Relaxed surfaces of MnFe (Pnma)

Miller indices refer to the conventional cell with roughly a = 4.2 Å, b = 3.9 Å, c = 4.9 Å. A slab's termination, or an adsorbate's site, needn't be the most stable one. Unless it was free, the lattice is the bulk crystal's, which may come from another functional.

A (010) slab (12 Fe and 12 Mn atoms), relaxed in PBEsol:
24
Lattice="4.2358 0 0 0 4.8875 0 0 0 23.9783" pbc="T T F"
Fe 1.769 0.616 7.191
Fe 3.887 1.828 7.191
Mn 1.76 3.029 7.213
Mn 3.878 4.303 7.213
Mn 0.355 0.609 9.043
Mn 2.473 1.835 9.043
Fe 0.356 3.061 9.042
Fe 2.474 4.27 9.042
Fe 1.765 0.613 11.032
Fe 3.883 1.83 11.032
Mn 1.761 3.049 11.046
Mn 3.879 4.283 11.046
Mn 0.357 0.605 12.932
Mn 2.475 1.839 12.932
Fe 0.353 3.057 12.946
Fe 2.471 4.274 12.946
Fe 1.762 0.617 14.936
Fe 3.88 1.826 14.936
Mn 1.763 3.053 14.935
Mn 3.88 4.279 14.935
Mn 0.358 0.585 16.765
Mn 2.476 1.859 16.765
Fe 0.348 3.059 16.787
Fe 2.466 4.272 16.787

A (100) slab (12 Fe and 12 Mn atoms), relaxed in PBEsol:
24
Lattice="3.8793 0 0 0 4.8875 0 0 0 25.5873" pbc="T T F"
Mn 2.909 0.62 7.243
Fe 2.909 3.062 7.241
Fe 0.97 1.815 7.853
Mn 0.97 4.275 7.885
Mn 2.909 1.834 9.247
Fe 2.909 4.278 9.26
Fe 0.97 0.614 9.956
Mn 0.97 3.054 9.964
Mn 2.909 0.603 11.391
Fe 2.909 3.061 11.39
Fe 0.97 1.828 12.09
Mn 0.97 4.281 12.09
Mn 2.909 1.837 13.498
Fe 2.909 4.272 13.497
Fe 0.97 0.617 14.197
Mn 0.97 3.046 14.196
Mn 2.909 0.61 15.624
Fe 2.909 3.058 15.631
Fe 0.97 1.835 16.327
Mn 0.97 4.278 16.34
Mn 2.909 1.831 17.702
Fe 2.909 4.258 17.734
Fe 0.97 0.618 18.346
Mn 0.97 3.064 18.344

A (210) slab (24 Fe and 24 Mn atoms), relaxed in PBEsol:
48
Lattice="4.8875 0 0 0 8.8396 0 0 0 23.8841" pbc="T T F"
Mn 1.824 3.691 7.231
Fe 4.157 3.766 7.208
Mn 0.62 8.111 7.231
Fe 3.174 8.186 7.208
Fe 1.853 1.275 7.489
Mn 4.312 1.487 7.466
Fe 0.59 5.695 7.489
Mn 3.019 5.907 7.466
Mn 0.61 2.717 9.005
Fe 3.043 2.7 9.016
Mn 1.834 7.137 9.005
Fe 4.288 7.12 9.016
Fe 0.614 0.322 9.263
Mn 3.075 0.322 9.273
Fe 1.83 4.742 9.263
Mn 4.256 4.742 9.273
Mn 1.835 1.702 10.866
Fe 4.274 1.683 10.859
Mn 0.609 6.122 10.866
Fe 3.057 6.103 10.859
Fe 0.61 3.738 11.163
Mn 3.048 3.725 11.174
Mn 4.283 8.145 11.174
Fe 1.834 8.157 11.163
Mn 0.604 0.695 12.71
Fe 3.053 0.682 12.722
Mn 1.839 5.115 12.71
Fe 4.278 5.102 12.722
Fe 1.831 2.737 13.025
Mn 4.279 2.718 13.018
Mn 3.053 7.138 13.018
Fe 0.613 7.156 13.025
Mn 0.631 4.097 14.612
Fe 3.058 4.098 14.621
Mn 1.813 8.517 14.612
Fe 4.273 8.518 14.621
Fe 0.6 1.72 14.868
Mn 3.054 1.703 14.879
Fe 1.844 6.139 14.868
Mn 4.277 6.123 14.879
Mn 1.869 2.933 16.418
Fe 4.297 3.145 16.395
Mn 0.575 7.353 16.418
Fe 3.034 7.565 16.395
Fe 1.714 0.653 16.676
Mn 4.268 0.729 16.653
Fe 0.73 5.073 16.676
Mn 3.064 5.148 16.653

A (102) slab (20 Fe and 20 Mn atoms), relaxed in PBEsol:
40
Lattice="3.8793 0 0 0 9.7803 0 0 0 23.4587" pbc="T T F"
Fe 0.97 1.218 7.217
Mn 0.97 3.673 7.245
Fe 0.97 8.571 7.226
Mn 0.97 6.148 7.253
Fe 2.909 4.889 7.849
Mn 2.909 2.443 7.866
Fe 2.909 7.333 7.852
Mn 2.909 9.77 7.856
Mn 0.97 0.02 9.247
Fe 0.97 2.46 9.243
Fe 0.97 4.882 9.249
Mn 0.97 7.32 9.249
Mn 2.909 6.116 9.95
Fe 2.909 1.226 9.963
Mn 2.909 3.667 9.958
Fe 2.909 8.562 9.952
Mn 0.97 1.226 11.392
Mn 0.97 3.671 11.386
Fe 0.97 6.115 11.387
Fe 0.97 8.561 11.388
Mn 2.909 0.001 12.067
Fe 2.909 2.446 12.07
Fe 2.909 4.891 12.072
Mn 2.909 7.335 12.073
Fe 0.97 0 13.496
Fe 0.97 2.444 13.507
Mn 0.97 4.89 13.509
Mn 0.97 7.34 13.501
Mn 2.909 1.206 14.211
Mn 2.909 3.686 14.21
Fe 2.909 6.125 14.21
Fe 2.909 8.547 14.216
Mn 0.97 1.237 15.603
Fe 0.97 3.674 15.606
Fe 0.97 6.118 15.609
Mn 0.97 8.564 15.593
Fe 2.909 0.009 16.242
Fe 2.909 2.435 16.232
Mn 2.909 4.859 16.206
Mn 2.909 7.334 16.214

A (112) slab (24 Fe and 24 Mn atoms), relaxed in PBEsol:
48
Lattice="5.7438 0 0 -0.5036 7.525 0 0 0 23.8935" pbc="T T F"
Mn 4.605 0.592 7.229
Mn 2.99 2.487 7.236
Fe 1.432 4.395 7.221
Fe -0.134 6.269 7.218
Fe 2.24 0.258 7.488
Fe 0.645 2.144 7.485
Mn 4.818 3.984 7.491
Mn 3.254 5.859 7.511
Mn 0.393 0.329 9.023
Fe 4.578 2.214 9.018
Fe 3.02 4.087 9.011
Mn 1.448 5.97 9.014
Mn 2.243 1.849 9.266
Mn 0.666 3.738 9.273
Fe 4.849 5.619 9.274
Fe 3.304 7.495 9.264
Fe 1.963 0.036 10.867
Fe 0.396 1.914 10.862
Mn 4.57 3.795 10.867
Mn 3.008 5.681 10.873
Mn 3.797 1.556 11.176
Fe 2.23 3.441 11.176
Fe 0.666 5.319 11.171
Mn 4.855 7.196 11.171
Mn 1.947 1.619 12.717
Mn 0.385 3.503 12.723
Fe 4.574 5.381 12.723
Fe 3.01 7.259 12.718
Fe 5.347 1.26 13.032
Fe 3.781 3.138 13.027
Mn 2.232 5.019 13.02
Mn 0.67 6.905 13.027
Mn 3.501 1.326 14.628
Fe 1.936 3.205 14.63
Fe 0.391 5.08 14.619
Mn 4.574 6.961 14.62
Fe 1.166 0.96 14.875
Mn 5.35 2.845 14.871
Mn 3.793 4.729 14.88
Fe 2.22 6.613 14.882
Fe 5.099 1.031 16.408
Fe 3.504 2.917 16.406
Mn 1.986 4.841 16.383
Mn 0.422 6.716 16.402
Mn 2.754 0.688 16.657
Mn 1.139 2.583 16.665
Fe 5.374 4.43 16.675
Fe 3.808 6.305 16.673
